Relaxed surfaces of Al2Ti5N3 (R-3m)

Miller indices refer to the conventional cell with roughly a = 3.0 Å, c = 47.9 Å. A slab's termination, or an adsorbate's site, needn't be the most stable one. Unless it was free, the lattice is the bulk crystal's, which may come from another functional.

A (0001) slab (2 Al, 3 N and 5 Ti atoms), relaxed in r2SCAN with the first 5 atoms held:
10
Lattice="2.979 0 0 -1.4895 2.5799 0 0 0 28.5114" pbc="T T F"
Al 0 0 6.107
Ti 1.49 0.86 8.305
N 0 1.72 9.48
Ti 0 0 10.719
N 1.49 0.86 11.965
Ti 0 1.72 13.12
Al 0 0 15.343
Ti 0 1.72 17.594
N 1.49 0.86 18.757
Ti 0 0 19.885

A (0001) slab with F added as an adsorbate (14 Al, 1 F, 21 N and 35 Ti atoms), relaxed in r2SCAN with the first 35 atoms held:
71
Lattice="-1.4895 7.7397 0 -7.4475 2.5799 0 0 0 28.5114" pbc="T T F"
Al 0 0 6.107
Al -4.469 2.58 6.107
Al -1.49 2.58 6.107
Al -5.958 5.16 6.107
Al -2.979 5.16 6.107
Al -7.448 7.74 6.107
Al -4.469 7.74 6.107
Ti -1.49 0.86 8.305
Ti -5.958 3.44 8.305
Ti -2.979 3.44 8.305
Ti -7.448 6.02 8.305
Ti -4.469 6.02 8.305
Ti -1.49 6.02 8.305
Ti -5.958 8.6 8.305
N -2.979 1.72 9.48
N -7.448 4.3 9.48
N -4.469 4.3 9.48
N -1.49 4.3 9.48
N -5.958 6.88 9.48
N -2.979 6.88 9.48
N -7.448 9.46 9.48
Ti 0 0 10.719
Ti -4.469 2.58 10.719
Ti -1.49 2.58 10.719
Ti -5.958 5.16 10.719
Ti -2.979 5.16 10.719
Ti -7.448 7.74 10.719
Ti -4.469 7.74 10.719
N -1.49 0.86 11.965
N -5.958 3.44 11.965
N -2.979 3.44 11.965
N -7.448 6.02 11.965
N -4.469 6.02 11.965
N -1.49 6.02 11.965
N -5.958 8.6 11.965
Ti -2.979 1.72 13.119
Ti -7.447 4.3 13.121
Ti -4.469 4.3 13.121
Ti -1.49 4.3 13.121
Ti -5.958 6.879 13.121
Ti -2.979 6.88 13.121
Ti -7.448 9.459 13.121
Al -7.447 2.58 15.342
Al -4.465 2.577 15.343
Al -1.497 2.577 15.343
Al -5.96 5.16 15.345
Al -2.982 5.162 15.342
Al -7.45 7.738 15.342
Al -4.47 7.746 15.343
Ti -2.982 1.72 17.601
Ti -7.457 4.3 17.589
Ti -4.469 4.295 17.589
Ti -1.499 4.29 17.583
Ti -5.958 6.885 17.589
Ti -2.987 6.89 17.583
Ti -7.439 9.459 17.583
N -5.968 3.448 18.74
N -7.441 6.022 18.74
N -4.475 6.011 18.74
N -1.493 6.02 18.73
N -1.495 0.862 18.777
N -2.983 3.437 18.776
N -5.958 8.601 18.776
Ti -4.487 2.589 19.905
Ti -1.478 2.589 19.905
Ti -5.961 5.16 19.87
Ti -2.983 5.194 19.865
Ti -7.479 7.722 19.865
Ti -4.472 7.723 19.906
Ti -8.911 10.304 19.865
F -2.982 1.72 21.122

A (0001) slab with F added as an adsorbate (14 Al, 1 F, 21 N and 35 Ti atoms), relaxed in r2SCAN with the first 35 atoms held:
71
Lattice="-1.4895 7.7397 0 -7.4475 2.5799 0 0 0 28.5114" pbc="T T F"
Al 0 0 6.107
Al -4.469 2.58 6.107
Al -1.49 2.58 6.107
Al -5.958 5.16 6.107
Al -2.979 5.16 6.107
Al -7.448 7.74 6.107
Al -4.469 7.74 6.107
Ti -1.49 0.86 8.305
Ti -5.958 3.44 8.305
Ti -2.979 3.44 8.305
Ti -7.448 6.02 8.305
Ti -4.469 6.02 8.305
Ti -1.49 6.02 8.305
Ti -5.958 8.6 8.305
N -2.979 1.72 9.48
N -7.448 4.3 9.48
N -4.469 4.3 9.48
N -1.49 4.3 9.48
N -5.958 6.88 9.48
N -2.979 6.88 9.48
N -7.448 9.46 9.48
Ti 0 0 10.719
Ti -4.469 2.58 10.719
Ti -1.49 2.58 10.719
Ti -5.958 5.16 10.719
Ti -2.979 5.16 10.719
Ti -7.448 7.74 10.719
Ti -4.469 7.74 10.719
N -1.49 0.86 11.965
N -5.958 3.44 11.965
N -2.979 3.44 11.965
N -7.448 6.02 11.965
N -4.469 6.02 11.965
N -1.49 6.02 11.965
N -5.958 8.6 11.965
Ti -2.98 1.72 13.122
Ti -7.447 4.3 13.122
Ti -4.469 4.3 13.122
Ti -1.489 4.299 13.121
Ti -5.958 6.88 13.121
Ti -2.979 6.879 13.122
Ti -7.448 9.46 13.121
Al -7.446 2.58 15.346
Al -4.473 2.578 15.344
Al -1.49 2.581 15.346
Al -5.957 5.165 15.344
Al -2.975 5.156 15.344
Al -7.448 7.74 15.349
Al -4.469 7.739 15.346
Ti -2.991 1.725 17.59
Ti -7.438 4.308 17.59
Ti -4.469 4.3 17.588
Ti -1.486 4.292 17.608
Ti -5.953 6.887 17.608
Ti -2.977 6.867 17.59
Ti -7.456 9.46 17.608
N -1.49 0.86 18.68
N -5.966 3.441 18.759
N -2.976 3.432 18.759
N -7.446 6.018 18.77
N -4.463 6.026 18.759
N -1.492 6.019 18.77
N -5.958 8.602 18.77
Ti -0.041 0.016 19.925
Ti -1.483 2.536 19.925
Ti -4.501 2.6 19.876
Ti -2.98 5.121 19.876
Ti -5.924 5.178 19.876
Ti -7.448 7.74 19.89
Ti -4.434 7.767 19.925
F -1.49 0.86 21.223
